Relaxed structures from a DFT study of cyclo[C(CH3)CH2CH2CH2CH2] adsorbed on Ir(111)

They can include metastable forms and reference structures, such as a clean host or a free molecule. Learned potentials proposed many of the starting structures, and made any amorphous part.

A slab (C6H11Ir96), relaxed in rev-vdW-DF2 with the first 64 atoms held:
113
Lattice="10.9144 0 0 -5.4572 9.4522 0 0 0 30" pbc="T T F"
Ir 1.364 0.788 6
Ir 4.093 0.788 6
Ir 6.822 0.788 6
Ir 9.55 0.788 6
Ir 0 3.151 6
Ir 2.729 3.151 6
Ir 5.457 3.151 6
Ir 8.186 3.151 6
Ir -1.364 5.514 6
Ir 1.364 5.514 6
Ir 4.093 5.514 6
Ir 6.822 5.514 6
Ir -2.729 7.877 6
Ir 0 7.877 6
Ir 2.729 7.877 6
Ir 5.457 7.877 6
Ir 0 0 8.228
Ir 2.729 0 8.228
Ir 5.457 0 8.228
Ir 8.186 0 8.228
Ir -1.364 2.363 8.228
Ir 1.364 2.363 8.228
Ir 4.093 2.363 8.228
Ir 6.822 2.363 8.228
Ir -2.729 4.726 8.228
Ir 0 4.726 8.228
Ir 2.729 4.726 8.228
Ir 5.457 4.726 8.228
Ir -4.093 7.089 8.228
Ir -1.364 7.089 8.228
Ir 1.364 7.089 8.228
Ir 4.093 7.089 8.228
Ir 0 1.575 10.456
Ir 2.729 1.575 10.456
Ir 5.457 1.575 10.456
Ir 8.186 1.575 10.456
Ir -1.364 3.938 10.456
Ir 1.364 3.938 10.456
Ir 4.093 3.938 10.456
Ir 6.822 3.938 10.456
Ir -2.729 6.301 10.456
Ir 0 6.301 10.456
Ir 2.729 6.301 10.456
Ir 5.457 6.301 10.456
Ir -4.093 8.665 10.456
Ir -1.364 8.665 10.456
Ir 1.364 8.665 10.456
Ir 4.093 8.665 10.456
Ir 1.364 0.788 12.684
Ir 4.093 0.788 12.684
Ir 6.822 0.788 12.684
Ir 9.55 0.788 12.684
Ir 0 3.151 12.684
Ir 2.729 3.151 12.684
Ir 5.457 3.151 12.684
Ir 8.186 3.151 12.684
Ir -1.364 5.514 12.684
Ir 1.364 5.514 12.684
Ir 4.093 5.514 12.684
Ir 6.822 5.514 12.684
Ir -2.729 7.877 12.684
Ir 0 7.877 12.684
Ir 2.729 7.877 12.684
Ir 5.457 7.877 12.684
Ir 0.009 0.004 14.9
Ir 2.73 0.004 14.902
Ir 5.46 -0.001 14.897
Ir -1.353 2.363 14.9
Ir 1.37 2.378 14.923
Ir 4.091 2.364 14.9
Ir 6.826 2.363 14.897
Ir -2.72 4.723 14.905
Ir 0.018 4.716 14.915
Ir 2.716 4.713 14.917
Ir 5.455 4.722 14.903
Ir -4.089 7.086 14.894
Ir -1.358 7.081 14.904
Ir 1.37 7.083 14.894
Ir 4.094 7.08 14.902
Ir 2.736 9.451 14.895
Ir 0.003 1.565 17.08
Ir 2.749 1.562 17.082
Ir 5.474 1.569 17.081
Ir 8.193 1.567 17.08
Ir -1.361 3.93 17.083
Ir 4.117 3.931 17.082
Ir 6.835 3.932 17.084
Ir -2.723 6.298 17.083
Ir 0 6.31 17.071
Ir 2.752 6.311 17.069
Ir 5.474 6.297 17.081
Ir -4.081 8.646 17.073
Ir -1.35 8.657 17.079
Ir 1.378 8.67 17.074
Ir 4.106 8.66 17.083
Ir 1.377 3.959 17.288
H 0.252 1.387 19.25
H 2.554 1.403 19.218
C 1.396 4.158 19.468
H 0.493 6.163 19.518
H 2.283 6.171 19.503
H -0.751 3.565 19.601
H 3.552 3.587 19.575
C 1.393 5.623 19.876
C 2.18 1.939 20.141
C 0.218 3.401 20.109
C 2.589 3.411 20.093
C 0.641 1.931 20.158
H 0.209 1.381 21.007
H 2.64 1.384 20.972
H 1.404 5.704 20.982
H 0.1 3.787 21.142
H 2.716 3.794 21.126

A slab (C6H11Ir96), relaxed in rev-vdW-DF2 with the first 64 atoms held:
113
Lattice="10.9144 0 0 -5.4572 9.4522 0 0 0 30" pbc="T T F"
Ir 1.364 0.788 6
Ir 4.093 0.788 6
Ir 6.822 0.788 6
Ir 9.55 0.788 6
Ir 0 3.151 6
Ir 2.729 3.151 6
Ir 5.457 3.151 6
Ir 8.186 3.151 6
Ir -1.364 5.514 6
Ir 1.364 5.514 6
Ir 4.093 5.514 6
Ir 6.822 5.514 6
Ir -2.729 7.877 6
Ir 0 7.877 6
Ir 2.729 7.877 6
Ir 5.457 7.877 6
Ir 0 0 8.228
Ir 2.729 0 8.228
Ir 5.457 0 8.228
Ir 8.186 0 8.228
Ir -1.364 2.363 8.228
Ir 1.364 2.363 8.228
Ir 4.093 2.363 8.228
Ir 6.822 2.363 8.228
Ir -2.729 4.726 8.228
Ir 0 4.726 8.228
Ir 2.729 4.726 8.228
Ir 5.457 4.726 8.228
Ir -4.093 7.089 8.228
Ir -1.364 7.089 8.228
Ir 1.364 7.089 8.228
Ir 4.093 7.089 8.228
Ir 0 1.575 10.456
Ir 2.729 1.575 10.456
Ir 5.457 1.575 10.456
Ir 8.186 1.575 10.456
Ir -1.364 3.938 10.456
Ir 1.364 3.938 10.456
Ir 4.093 3.938 10.456
Ir 6.822 3.938 10.456
Ir -2.729 6.301 10.456
Ir 0 6.301 10.456
Ir 2.729 6.301 10.456
Ir 5.457 6.301 10.456
Ir -4.093 8.665 10.456
Ir -1.364 8.665 10.456
Ir 1.364 8.665 10.456
Ir 4.093 8.665 10.456
Ir 1.364 0.788 12.684
Ir 4.093 0.788 12.684
Ir 6.822 0.788 12.684
Ir 9.55 0.788 12.684
Ir 0 3.151 12.684
Ir 2.729 3.151 12.684
Ir 5.457 3.151 12.684
Ir 8.186 3.151 12.684
Ir -1.364 5.514 12.684
Ir 1.364 5.514 12.684
Ir 4.093 5.514 12.684
Ir 6.822 5.514 12.684
Ir -2.729 7.877 12.684
Ir 0 7.877 12.684
Ir 2.729 7.877 12.684
Ir 5.457 7.877 12.684
Ir -1.357 2.369 14.911
Ir 1.366 2.37 14.913
Ir 4.096 2.358 14.9
Ir 6.827 2.357 14.898
Ir -2.721 4.726 14.897
Ir 0.004 4.741 14.915
Ir 2.729 4.726 14.897
Ir 5.461 4.724 14.896
Ir -4.085 7.088 14.9
Ir -1.349 7.079 14.912
Ir 1.355 7.076 14.914
Ir 4.092 7.086 14.898
Ir -5.453 9.45 14.897
Ir -2.723 9.446 14.903
Ir 0.004 9.443 14.899
Ir 2.729 9.443 14.9
Ir 0.012 1.555 17.084
Ir 2.747 1.556 17.085
Ir 5.47 1.568 17.081
Ir 8.194 1.557 17.087
Ir -1.368 3.916 17.083
Ir 1.39 3.913 17.086
Ir 4.114 3.928 17.077
Ir 6.825 3.926 17.076
Ir -2.733 6.3 17.071
Ir 2.759 6.301 17.07
Ir 5.471 6.292 17.081
Ir -4.084 8.656 17.082
Ir -1.351 8.659 17.08
Ir 1.375 8.66 17.078
Ir 4.106 8.655 17.081
Ir 0.012 6.281 17.25
H -1.308 4.295 19.229
H 1.332 4.276 19.213
C 0.024 6.029 19.384
H -0.853 7.992 19.802
H 0.93 7.983 19.785
C -1.164 5.198 19.894
C 1.206 5.182 19.882
H -2.122 5.743 19.874
H 2.171 5.713 19.852
C 0.038 7.4 20.069
H 0.048 7.288 21.169
C -0.751 4.681 21.289
C 0.801 4.665 21.279
H -1.179 3.688 21.487
H 1.212 3.663 21.466
H 1.208 5.327 22.057
H -1.134 5.355 22.07

A slab (C6H11Ir96), relaxed in rev-vdW-DF2 with the first 64 atoms held:
113
Lattice="10.9144 0 0 -5.4572 9.4522 0 0 0 30" pbc="T T F"
Ir 1.364 0.788 6
Ir 4.093 0.788 6
Ir 6.822 0.788 6
Ir 9.55 0.788 6
Ir 0 3.151 6
Ir 2.729 3.151 6
Ir 5.457 3.151 6
Ir 8.186 3.151 6
Ir -1.364 5.514 6
Ir 1.364 5.514 6
Ir 4.093 5.514 6
Ir 6.822 5.514 6
Ir -2.729 7.877 6
Ir 0 7.877 6
Ir 2.729 7.877 6
Ir 5.457 7.877 6
Ir 0 0 8.228
Ir 2.729 0 8.228
Ir 5.457 0 8.228
Ir 8.186 0 8.228
Ir -1.364 2.363 8.228
Ir 1.364 2.363 8.228
Ir 4.093 2.363 8.228
Ir 6.822 2.363 8.228
Ir -2.729 4.726 8.228
Ir 0 4.726 8.228
Ir 2.729 4.726 8.228
Ir 5.457 4.726 8.228
Ir -4.093 7.089 8.228
Ir -1.364 7.089 8.228
Ir 1.364 7.089 8.228
Ir 4.093 7.089 8.228
Ir 0 1.575 10.456
Ir 2.729 1.575 10.456
Ir 5.457 1.575 10.456
Ir 8.186 1.575 10.456
Ir -1.364 3.938 10.456
Ir 1.364 3.938 10.456
Ir 4.093 3.938 10.456
Ir 6.822 3.938 10.456
Ir -2.729 6.301 10.456
Ir 0 6.301 10.456
Ir 2.729 6.301 10.456
Ir 5.457 6.301 10.456
Ir -4.093 8.665 10.456
Ir -1.364 8.665 10.456
Ir 1.364 8.665 10.456
Ir 4.093 8.665 10.456
Ir 1.364 0.788 12.684
Ir 4.093 0.788 12.684
Ir 6.822 0.788 12.684
Ir 9.55 0.788 12.684
Ir 0 3.151 12.684
Ir 2.729 3.151 12.684
Ir 5.457 3.151 12.684
Ir 8.186 3.151 12.684
Ir -1.364 5.514 12.684
Ir 1.364 5.514 12.684
Ir 4.093 5.514 12.684
Ir 6.822 5.514 12.684
Ir -2.729 7.877 12.684
Ir 0 7.877 12.684
Ir 2.729 7.877 12.684
Ir 5.457 7.877 12.684
Ir 0.002 0.016 14.92
Ir 2.726 0 14.898
Ir 1.355 2.35 14.913
Ir -1.347 2.353 14.914
Ir 4.093 2.36 14.896
Ir 6.832 2.36 14.905
Ir -2.723 4.721 14.903
Ir 0.005 4.718 14.897
Ir 2.73 4.716 14.899
Ir 5.463 4.723 14.894
Ir -4.09 7.098 14.915
Ir -1.363 7.087 14.9
Ir 1.37 7.084 14.896
Ir 4.102 7.09 14.899
Ir 0.003 9.451 14.896
Ir 2.738 9.451 14.898
Ir 2.761 1.573 17.07
Ir 5.466 1.566 17.083
Ir 8.189 1.569 17.08
Ir -1.352 3.941 17.078
Ir 1.379 3.939 17.071
Ir 4.107 3.931 17.079
Ir 6.83 3.933 17.082
Ir -2.71 6.284 17.086
Ir 0.012 6.297 17.08
Ir 2.738 6.287 17.084
Ir 5.468 6.282 17.08
Ir -4.076 8.649 17.092
Ir 4.082 8.637 17.078
Ir -1.346 8.656 17.079
Ir 1.365 8.653 17.076
Ir 0.014 1.571 17.259
H -4.248 9.011 19.058
H 8.707 1.486 19.342
H 3.911 8.54 19.34
C 0.038 1.451 19.438
H 1.57 3.02 19.648
H -0.112 3.6 19.821
C 0.89 0.246 19.914
C 9.537 1.152 20.006
C 0.568 2.759 20.029
C 4.054 9.112 20.297
H 1.853 0.556 20.351
H 5.745 7.78 20.821
C 5.461 8.843 20.828
H 9.401 1.72 20.947
H 3.237 8.794 20.961
H 0.649 2.659 21.131
H 5.539 9.203 21.869
